Relaxed crystal structures

AgZnGaTe3 (C2221), relaxed in r2SCAN:
{"group": "C222_1", "cell": {"a": 6.319, "b": 18.281, "c": 6.221}, "sites": [["Ag", "4b", 0, 0.0871, 0.25], ["Zn", "4b", 0, 0.7469, 0.25], ["Ga", "4b", 0, 0.417, 0.25], ["Te", "4a", 0.262, 0, 0], ["Te", "8c", 0.2432, 0.3305, 0.0158]]}
